Relaxed structures from a DFT study of S on As's site at the Ga core of the 90° Shockley partial in GaAs (F-43m)

They can include metastable forms and reference structures, such as a clean host or a free molecule. Learned potentials proposed many of the starting structures, and made any amorphous part.

The defect in the dipole's cell (As287Ga288S, charge -1), relaxed in r2SCAN:
576
Lattice="19.6274 -19.6999 0.0151 21.968 19.6999 -0.0305 0 0 16.0337" pbc="T T T"
As 20.445 -16.822 0.036
Ga 22.726 -15.991 0.034
As 15.68 -13.532 0.025
As 22.63 -13.536 0.014
Ga 17.998 -12.71 0.023
Ga 24.909 -12.675 0.004
As 10.98 -10.251 0.029
As 17.968 -10.249 0.015
Ga 13.313 -9.418 0.006
Ga 20.287 -9.433 0.008
As 20.322 -6.975 0.005
Ga 29.513 -6.193 -0.003
Ga 8.591 -6.123 0.023
Ga 15.701 -6.139 0.003
As 36.233 -3.784 -0.009
As 8.507 -3.649 0.045
Ga 18.187 -2.865 -0.003
As 18.525 -0.421 -0.003
As 38.256 -0.433 -0.004
As 35.454 2.822 0.022
As 21.142 2.875 -0.011
Ga 30.606 3.602 0.044
Ga 37.76 3.707 0.012
Ga 16.641 3.755 -0.007
As 30.606 6.096 0.014
As 16.71 6.19 -0.006
As 23.585 6.163 -0.008
Ga 19.005 6.999 -0.008
Ga 25.918 6.97 -0.005
Ga 32.941 6.954 0.004
As 19.023 9.445 -0.002
As 25.949 9.435 -0.001
Ga 14.432 10.213 0.008
Ga 21.324 10.264 -0.004
Ga 28.276 10.252 0.007
As 14.407 12.648 0.04
As 21.287 12.717 0.002
As 28.247 12.723 0.002
Ga 16.691 13.479 -0.01
Ga 23.59 13.539 0.002
As 23.486 15.994 0.005
Ga 18.857 16.802 -0.001
Ga 3.818 -2.874 0.05
As 3.524 -0.418 0.111
Ga 1.176 0.427 0.065
Ga 7.933 0.407 0.082
Ga 31.887 -3.012 0.154
Ga 13.878 0.615 0.26
As 32.451 -0.623 0.627
Ga 11.635 0.614 1.313
As 34.7 -0.605 1.784
As 12.243 -3.57 1.864
As 28.759 -0.47 1.89
Ga 24.323 0.422 1.921
As 10.968 2.933 1.898
Ga 8.707 7.012 1.942
As 16.986 -16.82 2.039
Ga 19.285 -15.987 2.04
As 19.17 -13.534 2.024
As 26.052 -13.514 1.987
Ga 14.467 -12.75 2.029
Ga 21.473 -12.715 2.017
As 14.464 -10.263 2.018
As 21.439 -10.26 2.009
As 28.308 -10.259 1.98
Ga 30.618 -9.505 1.989
Ga 9.816 -9.39 2.034
Ga 16.797 -9.435 2.02
Ga 23.741 -9.433 2.004
As 30.606 -7.082 1.989
As 16.837 -6.965 2.022
As 23.768 -6.982 1.998
As 9.827 -6.892 2.025
Ga 19.174 -6.152 2.01
Ga 26.074 -6.171 1.987
Ga 12.178 -6.054 1.95
As 19.3 -3.692 2.012
As 26.163 -3.717 1.976
Ga 35.106 -3.021 2.01
Ga 21.638 -2.858 1.991
Ga 28.471 -2.927 1.977
Ga 14.688 -2.805 1.98
As 21.963 -0.41 1.977
Ga 17.494 0.418 2.026
Ga 39.286 0.425 2.016
As 4.238 2.873 2.022
As 17.715 2.874 1.998
As 24.639 2.87 1.975
Ga 34.154 3.56 2.014
Ga 6.49 3.746 1.971
Ga 20.022 3.704 1.997
Ga 27.02 3.655 1.981
Ga 13.214 3.824 1.965
As 27.093 6.131 1.991
As 34.1 6.069 2.003
As 13.273 6.24 1.993
As 20.127 6.16 1.999
Ga 29.441 6.938 2.025
Ga 15.578 6.991 2
Ga 22.44 6.985 1.999
As 15.583 9.424 2.011
As 22.473 9.443 2.004
As 29.464 9.43 2.01
Ga 17.871 10.253 2.006
Ga 24.789 10.263 2.005
As 17.828 12.699 2.012
As 24.762 12.725 2.009
Ga 20.116 13.528 2.006
Ga 27.079 13.555 2.016
As 20.006 15.98 2.008
Ga 22.285 16.816 2.005
As 21.989 19.276 2.008
Ga 32.895 -6.303 2.086
As 5.027 -3.683 2.053
Ga 7.338 -2.802 2.097
As 15.201 -0.394 2.055
Ga 4.664 0.434 2.112
As 31.705 2.761 2.099
As 32.858 -3.881 2.179
As 7.033 -0.347 2.214
Ga 31.029 0.367 2.329
As 11.754 -0.362 3.638
Ga 11.191 -2.749 3.922
Ga 27.661 0.378 3.891
Ga 9.86 3.806 3.93
As 9.85 6.234 3.938
As 20.437 -16.827 4.043
Ga 22.722 -15.993 4.042
As 15.671 -13.548 4.03
As 22.617 -13.545 4.022
Ga 17.991 -12.723 4.026
Ga 24.909 -12.727 4.008
As 10.98 -10.262 4.032
As 17.967 -10.262 4.019
As 24.865 -10.282 4.003
Ga 27.159 -9.478 3.99
Ga 13.302 -9.391 4.014
Ga 20.284 -9.443 4.012
As 20.322 -6.985 4.008
As 27.154 -7.048 3.991
As 13.322 -6.899 3.99
Ga 29.465 -6.331 3.991
Ga 22.636 -6.156 3.999
Ga 15.678 -6.109 4.023
Ga 8.672 -6.008 4.04
As 29.454 -3.92 3.967
As 22.751 -3.701 3.99
As 15.775 -3.642 4.031
As 8.703 -3.498 4.049
Ga 3.779 -2.883 4.042
Ga 25.067 -2.877 3.977
Ga 18.159 -2.847 4.014
As 3.444 -0.428 4.043
As 25.345 -0.426 3.958
As 38.081 -0.429 3.958
Ga 1.119 0.417 4.035
Ga 14.054 0.402 4.046
Ga 20.865 0.421 4.014
Ga 35.679 0.396 3.977
As 28.153 2.814 4.007
As 35.41 2.85 4.012
As 14.286 2.874 3.954
As 21.155 2.872 3.996
As 7.578 2.996 3.996
Ga 16.583 3.691 3.997
Ga 23.493 3.697 3.987
Ga 37.743 3.689 4.002
As 16.682 6.145 4.005
As 23.599 6.16 3.996
Ga 32.941 6.938 4.015
Ga 12.142 7.021 3.995
Ga 18.982 6.972 4.003
Ga 25.934 6.976 3.996
As 12.131 9.443 3.997
As 19.007 9.425 4.009
As 25.973 9.449 4.002
Ga 14.442 10.201 4.023
Ga 21.307 10.253 4.007
Ga 28.304 10.289 4.012
As 21.267 12.708 4.012
As 28.309 12.776 4.01
Ga 16.679 13.506 4.023
Ga 23.568 13.528 4.009
As 23.453 15.983 4.01
Ga 18.835 16.819 4.005
As 36.211 -3.746 4.055
As 18.513 -0.404 4.069
Ga 30.574 3.609 4.096
As 30.595 6.098 4.054
As 14.419 12.623 4.057
Ga 31.675 -3.049 4.171
Ga 8.087 0.615 4.306
As 31.148 -0.645 4.591
Ga 10.322 0.605 5.338
As 28.873 -0.639 5.744
As 10.948 2.928 5.908
As 16.948 -16.829 6.045
Ga 19.255 -16.003 6.041
As 19.154 -13.545 6.034
As 26.045 -13.508 6.026
Ga 14.502 -12.71 6.036
Ga 21.459 -12.725 6.027
As 21.425 -10.27 6.019
As 28.307 -10.264 5.993
As 14.481 -10.238 6.016
Ga 30.61 -9.482 6.015
Ga 9.819 -9.402 6.039
Ga 16.811 -9.427 6.022
Ga 23.727 -9.45 6.006
As 30.595 -7.061 6.019
As 16.85 -6.965 6.013
As 23.747 -7.001 6.004
As 9.829 -6.906 6.039
Ga 19.183 -6.153 6.012
Ga 26.052 -6.207 5.997
Ga 12.174 -6.054 6.015
As 26.111 -3.761 5.988
As 5.003 -3.707 6.028
As 19.311 -3.697 6.005
As 12.229 -3.565 6.012
Ga 28.413 -3.038 5.956
Ga 21.649 -2.865 6
Ga 35.037 -2.898 6.046
Ga 7.304 -2.813 6.027
As 21.978 -0.419 6.008
As 34.724 -0.446 6.024
Ga 24.303 0.427 5.987
Ga 39.214 0.41 5.999
As 4.234 2.874 6.027
As 17.696 2.869 6.006
As 24.624 2.874 5.998
Ga 13.238 3.724 5.968
Ga 20.017 3.69 5.998
Ga 26.989 3.682 5.99
Ga 6.494 3.755 6.024
As 27.083 6.149 6.007
As 34.15 6.146 6.022
As 13.261 6.17 5.985
As 20.124 6.15 6.004
Ga 8.709 7.004 5.957
Ga 15.559 6.971 6.01
Ga 22.439 6.973 6
Ga 29.429 6.96 6.042
As 15.574 9.411 6.029
As 22.47 9.432 6.006
As 29.459 9.441 6.023
Ga 17.863 10.247 6.013
Ga 24.786 10.249 6.006
As 17.822 12.695 6.025
As 24.752 12.71 6.007
Ga 20.105 13.539 6.013
Ga 27.065 13.538 6.005
As 19.993 15.993 6.015
Ga 22.274 16.825 6.01
As 21.96 19.283 6.001
Ga 32.891 -6.28 6.064
As 32.837 -3.863 6.121
Ga 14.64 -2.778 6.058
As 6.758 -0.402 6.107
Ga 4.479 0.414 6.071
Ga 17.323 0.424 6.068
As 31.889 2.838 6.099
Ga 34.228 3.675 6.054
As 14.928 -0.328 6.196
Ga 32.393 0.427 6.351
As 10.202 -0.388 7.643
Ga 10.818 -2.776 7.92
As 25.494 -0.428 7.929
Ga 27.9 0.392 7.87
Ga 9.876 3.781 7.923
As 20.425 -16.829 8.044
Ga 22.709 -15.997 8.033
As 15.674 -13.542 8.044
As 22.616 -13.544 8.029
Ga 17.99 -12.717 8.041
Ga 24.897 -12.69 8.016
As 17.965 -10.254 8.032
As 24.865 -10.253 8.014
Ga 27.166 -9.459 7.997
Ga 13.312 -9.419 8.025
Ga 20.283 -9.437 8.026
As 20.319 -6.978 8.022
As 27.168 -7.025 8.004
As 13.352 -6.943 7.998
Ga 22.637 -6.155 8.013
Ga 29.467 -6.248 8.018
Ga 8.594 -6.121 8.042
Ga 15.701 -6.14 8.021
As 29.481 -3.824 7.994
As 8.507 -3.662 8.041
As 15.829 -3.683 8.012
As 22.757 -3.696 8.008
As 36.187 -3.732 8.046
Ga 3.805 -2.872 8.038
Ga 18.19 -2.866 8.014
Ga 25.08 -2.868 7.997
As 18.527 -0.422 8.014
As 38.17 -0.427 8.032
Ga 20.852 0.421 7.996
As 28.192 2.84 7.969
As 35.429 2.809 8.043
As 7.634 2.881 8.003
As 21.143 2.871 8.006
As 14.363 3.005 8.005
Ga 23.48 3.7 8.002
Ga 37.731 3.692 8.032
Ga 16.646 3.759 8.011
As 30.605 6.096 8.04
As 9.844 6.211 7.957
As 16.712 6.193 8.015
As 23.586 6.158 8.009
Ga 32.944 6.944 8.035
Ga 12.143 6.992 7.985
Ga 19.006 7.001 8.009
Ga 25.92 6.966 8.014
As 12.135 9.419 7.993
As 19.021 9.447 8.015
As 25.95 9.43 8.015
Ga 14.43 10.229 8.03
Ga 21.32 10.268 8.01
Ga 28.276 10.251 8.028
As 21.278 12.721 8.012
As 28.248 12.718 8.016
Ga 16.664 13.525 8.021
Ga 23.58 13.54 8.01
As 23.474 15.994 8.007
Ga 18.822 16.819 8.019
As 10.98 -10.257 8.05
Ga 31.744 -3.001 8.121
As 3.458 -0.42 8.105
Ga 35.804 0.331 8.106
Ga 1.117 0.414 8.055
Ga 7.921 0.406 8.087
Ga 30.601 3.602 8.079
As 14.394 12.662 8.066
Ga 13.892 0.625 8.284
As 32.22 -0.687 8.441
Ga 11.647 0.624 9.311
As 12.241 -3.565 9.874
Ga 24.328 0.418 9.943
As 10.973 2.94 9.908
Ga 19.272 -15.993 10.049
As 19.168 -13.538 10.041
As 26.049 -13.507 10.005
Ga 21.469 -12.719 10.033
As 14.465 -10.266 10.036
As 21.435 -10.264 10.027
As 28.31 -10.256 9.998
Ga 30.621 -9.494 10.009
Ga 16.798 -9.435 10.038
Ga 23.735 -9.436 10.021
As 30.611 -7.073 10.008
As 16.838 -6.965 10.039
As 23.76 -6.987 10.018
As 9.827 -6.889 10.045
Ga 19.175 -6.152 10.028
Ga 26.065 -6.179 10.008
Ga 12.179 -6.05 9.969
As 5.024 -3.679 10.047
As 19.302 -3.692 10.03
As 26.151 -3.727 10.005
Ga 21.641 -2.859 10.012
Ga 28.457 -2.937 9.999
Ga 14.687 -2.807 9.996
As 28.747 -0.484 9.954
As 21.965 -0.411 9.997
Ga 17.495 0.416 10.045
Ga 39.302 0.415 10.027
As 4.235 2.877 10.02
As 17.717 2.873 10.015
As 24.641 2.867 9.996
Ga 20.023 3.703 10.013
Ga 27.022 3.654 10.001
Ga 6.488 3.755 9.975
Ga 13.217 3.831 9.981
As 27.094 6.131 10.011
As 34.106 6.053 10.032
As 13.274 6.247 10.01
As 20.129 6.159 10.013
Ga 8.706 7.016 9.957
Ga 15.578 7 10.018
Ga 22.44 6.986 10.013
As 15.582 9.433 10.029
As 22.473 9.445 10.016
As 29.465 9.426 10.032
Ga 17.87 10.262 10.018
Ga 24.788 10.266 10.017
As 17.827 12.708 10.019
As 24.76 12.728 10.017
Ga 20.114 13.535 10.017
Ga 27.076 13.558 10.02
As 20.006 15.983 10.012
Ga 22.284 16.817 10.009
As 22.002 19.275 10.028
As 16.977 -16.827 10.056
Ga 14.466 -12.754 10.05
Ga 9.817 -9.391 10.057
Ga 32.886 -6.228 10.099
As 32.855 -3.805 10.146
Ga 7.335 -2.799 10.075
Ga 35.091 -2.83 10.059
As 15.202 -0.397 10.078
As 34.642 -0.443 10.092
Ga 4.65 0.436 10.079
As 31.727 2.729 10.109
Ga 34.178 3.533 10.061
Ga 29.446 6.931 10.052
As 7.022 -0.349 10.236
Ga 31.059 0.322 10.283
As 11.738 -0.346 11.651
Ga 11.207 -2.736 11.935
Ga 27.642 0.386 11.918
Ga 35.958 0.381 11.924
Ga 9.854 3.796 11.936
Ga 22.725 -15.995 12.042
As 15.689 -13.536 12.049
As 22.621 -13.545 12.039
Ga 18.002 -12.713 12.043
Ga 24.909 -12.718 12.021
As 17.973 -10.254 12.037
As 24.867 -10.274 12.021
Ga 27.163 -9.473 12.006
Ga 13.303 -9.392 12.03
Ga 20.289 -9.438 12.031
As 20.324 -6.982 12.027
As 27.161 -7.042 12.011
As 13.323 -6.899 12.006
Ga 29.47 -6.318 12.006
Ga 22.637 -6.154 12.02
Ga 15.68 -6.11 12.041
As 29.472 -3.908 11.987
As 22.753 -3.7 12.015
As 36.239 -3.739 12.03
As 15.776 -3.643 12.047
As 8.704 -3.467 12.047
Ga 3.787 -2.881 12.034
Ga 25.069 -2.88 12.006
Ga 18.159 -2.848 12.031
As 25.336 -0.428 11.989
Ga 20.863 0.423 12.03
As 28.157 2.814 12.026
As 14.287 2.877 11.968
As 21.155 2.874 12.013
As 7.563 2.981 12.009
Ga 16.585 3.693 12.012
Ga 23.492 3.701 12.003
Ga 37.755 3.704 12.027
As 16.683 6.146 12.019
As 9.845 6.226 11.953
As 23.599 6.165 12.011
Ga 32.945 6.934 12.031
Ga 12.138 7.021 12.012
Ga 18.984 6.973 12.016
Ga 25.933 6.982 12.011
As 12.132 9.446 12.015
As 19.011 9.425 12.017
As 25.973 9.457 12.017
Ga 14.438 10.223 12.036
Ga 21.311 10.256 12.02
Ga 28.305 10.294 12.027
As 21.274 12.711 12.021
As 28.308 12.786 12.02
Ga 16.688 13.52 12.03
Ga 23.575 13.533 12.019
As 23.462 15.988 12.018
Ga 18.872 16.817 12.028
As 20.44 -16.824 12.056
As 10.981 -10.264 12.052
Ga 8.669 -6.002 12.058
As 3.495 -0.422 12.054
As 18.513 -0.404 12.087
As 38.285 -0.428 12.062
Ga 1.154 0.424 12.051
Ga 14.047 0.408 12.062
As 35.459 2.831 12.057
Ga 30.596 3.57 12.106
As 30.605 6.073 12.075
As 14.42 12.652 12.059
Ga 31.699 -3.034 12.166
Ga 8.095 0.591 12.304
As 31.225 -0.632 12.648
Ga 10.323 0.593 13.379
As 28.908 -0.608 13.75
As 34.891 -0.452 13.95
As 10.936 2.922 13.92
As 26.049 -13.493 14.041
Ga 14.508 -12.705 14.047
Ga 21.471 -12.718 14.045
As 21.435 -10.263 14.038
As 28.315 -10.255 14.01
As 14.484 -10.234 14.032
Ga 30.617 -9.469 14.034
Ga 16.814 -9.424 14.039
Ga 23.736 -9.438 14.025
As 16.851 -6.964 14.031
As 23.759 -6.99 14.024
As 30.612 -7.043 14.034
Ga 19.184 -6.152 14.03
Ga 26.067 -6.193 14.016
Ga 12.177 -6.056 14.029
As 5 -3.673 14.046
As 19.309 -3.697 14.023
As 26.142 -3.749 14.012
As 12.232 -3.565 14.024
Ga 28.446 -3.001 13.969
Ga 7.32 -2.867 14.043
Ga 21.645 -2.864 14.019
Ga 35.105 -2.914 14.026
As 21.968 -0.417 14.026
Ga 24.285 0.435 14.001
Ga 39.371 0.432 14.043
As 4.247 2.889 14.043
As 17.696 2.87 14.022
As 24.623 2.88 14.014
Ga 13.236 3.715 13.983
Ga 20.017 3.694 14.014
Ga 26.988 3.691 14
Ga 6.504 3.775 14.029
As 13.256 6.162 14.001
As 20.126 6.155 14.019
As 27.082 6.156 14.021
As 34.157 6.152 14.04
Ga 8.717 7.009 13.975
Ga 15.555 6.969 14.022
Ga 22.441 6.981 14.015
Ga 29.431 6.956 14.049
As 15.573 9.41 14.036
As 22.475 9.442 14.022
As 29.46 9.441 14.036
Ga 17.868 10.236 14.023
Ga 24.793 10.262 14.022
As 17.839 12.68 14.022
As 24.763 12.729 14.023
Ga 20.122 13.527 14.032
Ga 27.083 13.552 14.021
As 20.025 15.978 14.032
Ga 22.304 16.82 14.034
As 16.98 -16.821 14.069
Ga 19.278 -15.989 14.063
As 19.168 -13.534 14.052
Ga 9.817 -9.399 14.052
As 9.828 -6.899 14.054
Ga 32.909 -6.263 14.079
As 32.883 -3.835 14.126
Ga 14.646 -2.778 14.073
Ga 4.486 0.436 14.094
Ga 17.322 0.426 14.084
As 31.932 2.805 14.129
Ga 34.262 3.683 14.053
As 22.07 19.284 14.052
S 6.75 -0.405 14.15
As 14.924 -0.328 14.209
Ga 32.627 0.415 14.355
As 10.191 -0.406 15.653
Ga 10.831 -2.797 15.94
As 25.481 -0.42 15.937
Ga 27.88 0.405 15.855
Ga 9.873 3.766 15.943
As 24.883 -10.234 16.03
Ga 27.187 -9.432 16.014
As 27.206 -6.987 16.02
As 13.353 -6.942 16.014
Ga 22.64 -6.152 16.029
As 15.828 -3.682 16.03
As 22.76 -3.693 16.024
As 29.569 -3.74 16.014
Ga 25.082 -2.862 16.006
Ga 20.847 0.425 16.012
Ga 35.942 0.376 15.953
As 28.191 2.848 15.978
As 7.62 2.869 16.005
As 14.356 2.996 16.021
Ga 23.478 3.706 16.016
As 9.839 6.199 15.974
Ga 12.14 6.982 16.002
As 12.134 9.411 16.007
